Relaxed crystal structures

Ti5Re21Si3 (R3m), relaxed in r2SCAN:
{"group": "R3m", "cell": {"a": 13.467, "c": 8.215}, "sites": [["Ti", "3a", 0, 0, 0], ["Ti", "3a", 0, 0, 0.6276], ["Ti", "9b", 0.211, 0.789, 0.7819], ["Re", "9b", 0.8936, 0.1064, 0.4974], ["Re", "9b", 0.133, 0.867, 0.5405], ["Re", "18c", 0.6289, 0.9718, 0.9676], ["Re", "9b", 0.0647, 0.9353, 0.303], ["Si", "9b", 0.1256, 0.8744, 0.0609], ["Re", "18c", 0.814, 0.8121, 0.8051]]}

Ti3Re23Si3 (R3m), relaxed in r2SCAN:
{"group": "R3m", "cell": {"a": 13.454, "c": 8.152}, "sites": [["Re", "3a", 0, 0, 0], ["Re", "3a", 0, 0, 0.6262], ["Ti", "9b", 0.2147, 0.7853, 0.794], ["Re", "9b", 0.8932, 0.1068, 0.5167], ["Re", "9b", 0.1343, 0.8657, 0.5548], ["Re", "18c", 0.6292, 0.9703, 0.9787], ["Re", "9b", 0.0642, 0.9358, 0.3157], ["Si", "9b", 0.1261, 0.8739, 0.0737], ["Re", "18c", 0.8133, 0.8128, 0.8162]]}

Ti3Tc23Si3 (R3m), relaxed in r2SCAN:
{"group": "R3m", "cell": {"a": 13.337, "c": 8.084}, "sites": [["Tc", "3a", 0, 0, 0], ["Tc", "3a", 0, 0, 0.6234], ["Ti", "9b", 0.2136, 0.7864, 0.7929], ["Tc", "9b", 0.8922, 0.1078, 0.5165], ["Tc", "9b", 0.1331, 0.8669, 0.5528], ["Tc", "18c", 0.6295, 0.9707, 0.9759], ["Tc", "9b", 0.0639, 0.9361, 0.3167], ["Si", "9b", 0.1252, 0.8748, 0.0721], ["Tc", "18c", 0.8145, 0.8134, 0.813]]}

TiRe4Si (Cmmm), relaxed in r2SCAN:
{"group": "Cmmm", "cell": {"a": 4.192, "b": 9.638, "c": 4.198}, "sites": [["Ti", "2a", 0, 0, 0], ["Si", "2c", 0.5, 0, 0.5], ["Re", "4i", 0, 0.3328, 0], ["Re", "4j", 0, 0.1633, 0.5]]}

TiW8Si (Cmmm), relaxed in r2SCAN:
{"group": "Cmmm", "cell": {"a": 4.453, "b": 15.662, "c": 4.453}, "sites": [["Ti", "2a", 0, 0, 0], ["Si", "2c", 0.5, 0, 0.5], ["W", "4j", 0, 0.1021, 0.5], ["W", "4i", 0, 0.3988, 0], ["W", "4i", 0, 0.1985, 0], ["W", "4j", 0, 0.3029, 0.5]]}

Ti3Re23Si3 (R3m), relaxed in r2SCAN:
{"group": "R3m", "cell": {"a": 13.385, "c": 8.344}, "sites": [["Re", "3a", 0, 0, 0], ["Re", "3a", 0, 0, 0.6559], ["Ti", "9b", 0.2169, 0.7831, 0.8013], ["Si", "9b", 0.898, 0.102, 0.5093], ["Re", "9b", 0.1341, 0.8659, 0.5644], ["Re", "18c", 0.6296, 0.9745, 0.9852], ["Re", "9b", 0.0664, 0.9336, 0.3236], ["Re", "9b", 0.1293, 0.8707, 0.0739], ["Re", "18c", 0.8136, 0.8105, 0.8196]]}

Ti3Re23Si3 (Cm), relaxed in r2SCAN:
{"group": "Cm", "cell": {"a": 9.463, "b": 13.423, "c": 8.248, "beta": 125.37}, "sites": [["Ti", "2a", 0, 0, 0], ["Ti", "4b", 0.6863, 0.3184, -0.005], ["Re", "2a", 0.617, 0, 0.6032], ["Re", "2a", 0.0101, 0, 0.3517], ["Re", "2a", 0.3788, 0, 0.1828], ["Si", "2a", 0.2004, 0, 0.8213], ["Re", "4b", 0.7192, 0.0921, -0.0086], ["Re", "4b", 0.2764, 0.0998, 0.3653], ["Re", "4b", 0.9101, 0.0952, 0.6215], ["Si", "4b", 0.0066, 0.1909, 0.1781], ["Re", "4b", 0.8157, 0.1874, 0.8028], ["Re", "2a", 0.4069, 0, 0.714], ["Re", "2a", 0.6923, 0, 0.2769], ["Re", "4b", 0.9616, 0.3587, -0.0047], ["Re", "4b", 0.5699, 0.1612, 0.3977], ["Re", "4b", 0.164, 0.1531, 0.5984], ["Re", "4b", 0.4838, 0.2015, 0.6732], ["Re", "4b", 0.8107, 0.1974, 0.3091]]}

Ti10Si3B17 (Cmcm), relaxed in r2SCAN:
{"group": "Cmcm", "cell": {"a": 3.242, "b": 113.741, "c": 3.027}, "sites": [["Ti", "4c", 0, 0.4885, 0.25], ["Ti", "4c", 0, 0.5345, 0.25], ["Ti", "4c", 0, 0.4425, 0.25], ["Ti", "4c", 0, 0.5805, 0.25], ["Ti", "4c", 0, 0.3965, 0.25], ["Ti", "4c", 0, 0.6265, 0.25], ["Ti", "4c", 0, 0.3504, 0.25], ["Ti", "4c", 0, 0.6726, 0.25], ["Ti", "4c", 0, 0.305, 0.25], ["Ti", "4c", 0, 0.2315, 0.25], ["Si", "4c", 0, 0.2074, 0.25], ["Si", "4c", 0, 0.2813, 0.25], ["Si", "4c", 0, 0.2556, 0.25], ["B", "4c", 0, 0.0038, 0.25], ["B", "4c", 0, 0.0192, 0.25], ["B", "4c", 0, 0.9732, 0.25], ["B", "4c", 0, 0.9578, 0.25], ["B", "4c", 0, 0.0499, 0.25], ["B", "4c", 0, 0.0652, 0.25], ["B", "4c", 0, 0.9271, 0.25], ["B", "4c", 0, 0.9118, 0.25], ["B", "4c", 0, 0.0959, 0.25], ["B", "4c", 0, 0.1112, 0.25], ["B", "4c", 0, 0.8811, 0.25], ["B", "4c", 0, 0.8658, 0.25], ["B", "4c", 0, 0.1419, 0.25], ["B", "4c", 0, 0.1572, 0.25], ["B", "4c", 0, 0.8351, 0.25], ["B", "4c", 0, 0.8197, 0.25], ["B", "4c", 0, 0.1881, 0.25]]}

Ti10Si3B17 (Cmcm), relaxed in PBEsol:
{"group": "Cmcm", "cell": {"a": 3.207, "b": 113.475, "c": 3.021}, "sites": [["Ti", "4c", 0, 0.4885, 0.25], ["Ti", "4c", 0, 0.5345, 0.25], ["Ti", "4c", 0, 0.4425, 0.25], ["Ti", "4c", 0, 0.5805, 0.25], ["Ti", "4c", 0, 0.3965, 0.25], ["Ti", "4c", 0, 0.6265, 0.25], ["Ti", "4c", 0, 0.3505, 0.25], ["Ti", "4c", 0, 0.6725, 0.25], ["Ti", "4c", 0, 0.3051, 0.25], ["Ti", "4c", 0, 0.2315, 0.25], ["Si", "4c", 0, 0.2073, 0.25], ["Si", "4c", 0, 0.2812, 0.25], ["Si", "4c", 0, 0.2557, 0.25], ["B", "4c", 0, 0.0038, 0.25], ["B", "4c", 0, 0.0192, 0.25], ["B", "4c", 0, 0.9732, 0.25], ["B", "4c", 0, 0.9578, 0.25], ["B", "4c", 0, 0.0498, 0.25], ["B", "4c", 0, 0.0652, 0.25], ["B", "4c", 0, 0.9272, 0.25], ["B", "4c", 0, 0.9118, 0.25], ["B", "4c", 0, 0.0958, 0.25], ["B", "4c", 0, 0.1112, 0.25], ["B", "4c", 0, 0.8812, 0.25], ["B", "4c", 0, 0.8658, 0.25], ["B", "4c", 0, 0.1418, 0.25], ["B", "4c", 0, 0.1572, 0.25], ["B", "4c", 0, 0.8352, 0.25], ["B", "4c", 0, 0.8197, 0.25], ["B", "4c", 0, 0.188, 0.25]]}

Ti10Si3B17 (Imma), relaxed in r2SCAN:
{"group": "Imma", "cell": {"a": 3.263, "b": 3.042, "c": 112.573}, "sites": [["Ti", "4e", 0, 0.25, 0.5116], ["Ti", "4e", 0, 0.25, 0.4652], ["Ti", "4e", 0, 0.25, 0.558], ["Ti", "4e", 0, 0.25, 0.4188], ["Ti", "4e", 0, 0.25, 0.6045], ["Ti", "4e", 0, 0.25, 0.3723], ["Ti", "4e", 0, 0.25, 0.6509], ["Ti", "4e", 0, 0.25, 0.3258], ["Ti", "4e", 0, 0.25, 0.6968], ["Ti", "4e", 0, 0.25, 0.2334], ["Si", "4e", 0, 0.25, 0.2092], ["Si", "4e", 0, 0.25, 0.7204], ["Si", "4e", 0, 0.25, 0.7428], ["B", "4e", 0, 0.25, 0.0039], ["B", "4e", 0, 0.25, 0.0194], ["B", "4e", 0, 0.25, 0.9729], ["B", "4e", 0, 0.25, 0.9574], ["B", "4e", 0, 0.25, 0.0503], ["B", "4e", 0, 0.25, 0.0658], ["B", "4e", 0, 0.25, 0.9265], ["B", "4e", 0, 0.25, 0.911], ["B", "4e", 0, 0.25, 0.0967], ["B", "4e", 0, 0.25, 0.1122], ["B", "4e", 0, 0.25, 0.8801], ["B", "4e", 0, 0.25, 0.8646], ["B", "4e", 0, 0.25, 0.1432], ["B", "4e", 0, 0.25, 0.1587], ["B", "4e", 0, 0.25, 0.8336], ["B", "4e", 0, 0.25, 0.818], ["B", "4e", 0, 0.25, 0.1897]]}

Ti10Si3B17 (P-3m1), relaxed in r2SCAN:
{"group": "P-3m1", "cell": {"a": 3.013, "c": 73.522}, "sites": [["Ti", "2c", 0, 0, 0.0219], ["Ti", "2c", 0, 0, 0.066], ["Ti", "2c", 0, 0, 0.1093], ["Ti", "2c", 0, 0, 0.1645], ["Ti", "2c", 0, 0, 0.208], ["Ti", "2c", 0, 0, 0.252], ["Ti", "2c", 0, 0, 0.2958], ["Ti", "2c", 0, 0, 0.3397], ["Ti", "2c", 0, 0, 0.3838], ["Ti", "2c", 0, 0, 0.4272], ["Si", "2d", "1/3", "2/3", 0.1369], ["Si", "2d", "1/3", "2/3", 0.4543], ["Si", "2d", "1/3", "2/3", 0.487], ["B", "2d", "1/3", "2/3", 0], ["B", "2d", "1/3", "2/3", 0.0439], ["B", "2d", "1/3", "2/3", 0.956], ["B", "2d", "1/3", "2/3", 0.088], ["B", "2d", "1/3", "2/3", 0.9118], ["B", "2d", "1/3", "2/3", 0.1859], ["B", "2d", "1/3", "2/3", 0.8143], ["B", "2d", "1/3", "2/3", 0.23], ["B", "2d", "1/3", "2/3", 0.7701], ["B", "2d", "1/3", "2/3", 0.2739], ["B", "2d", "1/3", "2/3", 0.7261], ["B", "2d", "1/3", "2/3", 0.3178], ["B", "2d", "1/3", "2/3", 0.6822], ["B", "2d", "1/3", "2/3", 0.3617], ["B", "2d", "1/3", "2/3", 0.6382], ["B", "2d", "1/3", "2/3", 0.4057], ["B", "2d", "1/3", "2/3", 0.594]]}
